Relaxed surfaces of MgBa2Cl6 (P-3)

Miller indices refer to the conventional cell with roughly a = 7.3 Å, c = 5.2 Å. A slab's termination, or an adsorbate's site, needn't be the most stable one. Unless it was free, the lattice is the bulk crystal's, which may come from another functional.

A (0001) slab (6 Ba, 18 Cl and 3 Mg atoms), relaxed in r2SCAN+rVV10:
27
Lattice="7.0498 0 0 -3.5249 6.1053 0 0 0 29.0155" pbc="T T F"
Cl 2.007 0.637 7.864
Cl 5.495 1.42 7.864
Cl 3.073 4.049 7.864
Ba 0 4.07 8.148
Mg 0 0 9.135
Ba 3.525 2.035 10.465
Cl 0.429 2.099 10.532
Cl -1.922 4.684 10.532
Cl 1.493 5.428 10.532
Cl 2.046 0.698 13.222
Cl 5.422 1.423 13.222
Cl 3.107 3.984 13.222
Ba 0 4.07 13.212
Mg 0 0 14.508
Ba 3.525 2.035 15.803
Cl 0.418 2.121 15.794
Cl -1.897 4.683 15.794
Cl 1.479 5.407 15.794
Cl 2.032 0.678 18.483
Cl 5.447 1.421 18.483
Cl 3.096 4.007 18.483
Ba 0 4.07 18.551
Mg 0 0 19.88
Ba 3.525 2.035 20.868
Cl 0.452 2.056 21.151
Cl -1.97 4.686 21.151
Cl 1.518 5.468 21.151

A (01-12) slab (10 Ba, 30 Cl and 5 Mg atoms), relaxed in r2SCAN+rVV10 with the first 17 atoms held:
45
Lattice="7.0498 0 0 0 13.3026 0 0 0 28.9668" pbc="T T F"
Cl 3.939 10.153 12.395
Ba 0 10.094 12.474
Cl 5.421 2.888 12.745
Cl 2.043 2.23 13.029
Cl 1.482 7.563 13.515
Cl 5.154 6.905 13.799
Cl 6.636 12.943 14.149
Ba 3.525 13.002 14.071
Mg 0 2.094 14.483
Cl 0.414 4.549 14.818
Ba 3.525 4.49 14.896
Cl 1.896 10.587 15.168
Cl 5.568 9.929 15.452
Cl 5.007 1.958 15.937
Cl 1.629 1.301 16.222
Ba 0 7.397 16.493
Cl 3.111 7.339 16.572
Cl 5.09 0.601 8.048
Cl 1.797 0.142 8.147
Cl 6.574 10.925 9.355
Ba 3.505 11.155 9.392
Mg 6.891 0.094 9.537
Cl 0.269 2.718 9.901
Ba 3.311 2.153 10.094
Cl 1.999 8.499 10.237
Cl 5.565 7.73 10.563
Cl 5.006 13.207 11.282
Cl 3.128 5.212 11.441
Cl 1.601 12.637 11.408
Ba 0.005 5.335 11.758
Mg 3.548 7.7 11.938
Mg 3.502 9.792 17.029
Ba 7.045 12.157 17.208
Cl 3.922 12.279 17.526
Cl 5.449 4.854 17.559
Cl 2.044 4.285 17.685
Cl 1.485 9.762 18.404
Cl 5.051 8.992 18.73
Ba 3.739 2.036 18.873
Cl 6.781 1.471 19.066
Mg 0.159 4.095 19.43
Ba 3.545 6.336 19.575
Cl 0.476 6.567 19.612
Cl 5.253 4.047 20.82
Cl 1.96 3.588 20.918

A (10-11) slab (6 Ba, 18 Cl and 3 Mg atoms), relaxed in r2SCAN+rVV10 with the first 9 atoms held:
27
Lattice="7.0498 0 0 -3.5249 8.0707 0 0 0 27.3103" pbc="T T F"
Mg 0 0 11.934
Cl -1.896 6.16 11.893
Cl 5.421 1.911 11.975
Cl 2.043 1.368 12.444
Ba 3.525 4.122 13.591
Cl 0.414 4.218 13.572
Cl 3.111 7.305 14.29
Ba 0 7.401 14.271
Cl 5.007 2.084 15.417
Cl 1.568 5.076 7.584
Cl 4.898 2.666 7.795
Mg 3.696 4.642 8.251
Cl -1.555 6.12 8.42
Cl 0.378 0.854 9.578
Ba 3.466 0.657 9.681
Ba -0.04 3.967 10.137
Cl 3.069 3.76 10.416
Cl 1.523 6.676 11.322
Cl 1.651 1.566 15.82
Mg 0.008 3.43 15.962
Cl -1.64 5.348 16.064
Cl 1.939 4.912 16.433
Ba 3.422 7.55 17.523
Cl 0.388 7.917 17.847
Ba 3.619 2.904 18.092
Cl -0.279 2.636 18.332
Cl 3.831 5.471 19.571

A (01-11) slab (6 Ba, 18 Cl and 3 Mg atoms), relaxed in r2SCAN+rVV10 with the first 11 atoms held:
27
Lattice="7.0498 0 0 3.5249 8.0707 0 0 0 27.5788" pbc="T T F"
Cl 5.154 7.835 11.693
Cl 5.421 3.687 11.893
Cl 2.043 3.145 12.362
Cl 7.463 5.894 13.372
Ba 3.525 5.861 13.464
Mg 7.05 3.452 13.789
Ba 3.525 1.043 14.115
Cl 6.636 1.011 14.207
Cl 5.007 3.759 15.217
Cl 1.629 3.217 15.686
Cl 5.421 7.14 15.886
Cl 5.189 0.049 8.071
Cl 5.436 7.691 8.346
Cl 7.397 2.599 9.266
Mg 6.987 0.04 9.624
Ba 3.413 2.144 9.625
Cl 3.166 5.46 9.97
Ba 7.105 5.759 10.142
Cl 5.128 0.22 11.361
Cl 8.972 6.684 16.218
Ba 6.995 1.146 17.437
Cl 3.884 1.444 17.609
Ba 3.637 4.76 17.954
Mg 7.112 6.864 17.954
Cl 6.702 4.305 18.312
Cl 5.138 7.284 19.233
Cl 8.911 6.856 19.508
